Relaxed structures from a DFT study of gaseous FeI2(CO)2; name: dicarbonyldiiodoiron

They can include metastable forms and fragments. An ion may have rearranged or come apart. Learned potentials proposed many of the starting structures.

The neutral form of FeI2(CO)2 (2 C, 1 Fe, 2 I and 2 O atoms, quintet), relaxed in ωB97X-D3(BJ):
7
pbc="F F F"
Fe 0.171 -0.406 -0.568
I 0.658 -2.737 0.181
I 0.1 0.965 -2.652
C 1.41 0.765 0.701
O 2.149 1.351 1.306
C -1.723 -0.032 0.318
O -2.765 0.094 0.713

The cation of FeI2(CO)2 (2 C, 1 Fe, 2 I and 2 O atoms, charge +1, quartet), relaxed in ωB97X-D3(BJ):
7
pbc="F F F"
Fe 0.05 0.049 -0.424
I -1.178 0.878 -2.427
I 1.752 -0.284 -2.212
C -0.693 -1.626 0.681
O -1.089 -2.533 1.196
C 0.461 1.385 1.195
O 0.697 2.131 1.99

The anion of FeI2(CO)2 (2 C, 1 Fe, 2 I and 2 O atoms, charge -1, quartet), relaxed in ωB97X-D3(BJ):
7
pbc="F F F"
Fe 0.166 -0.381 -0.562
I 0.733 -2.873 -0.123
I 0.14 0.826 -2.857
C 1.147 0.696 0.707
O 1.674 1.339 1.487
C -1.465 0.053 0.378
O -2.395 0.34 0.97
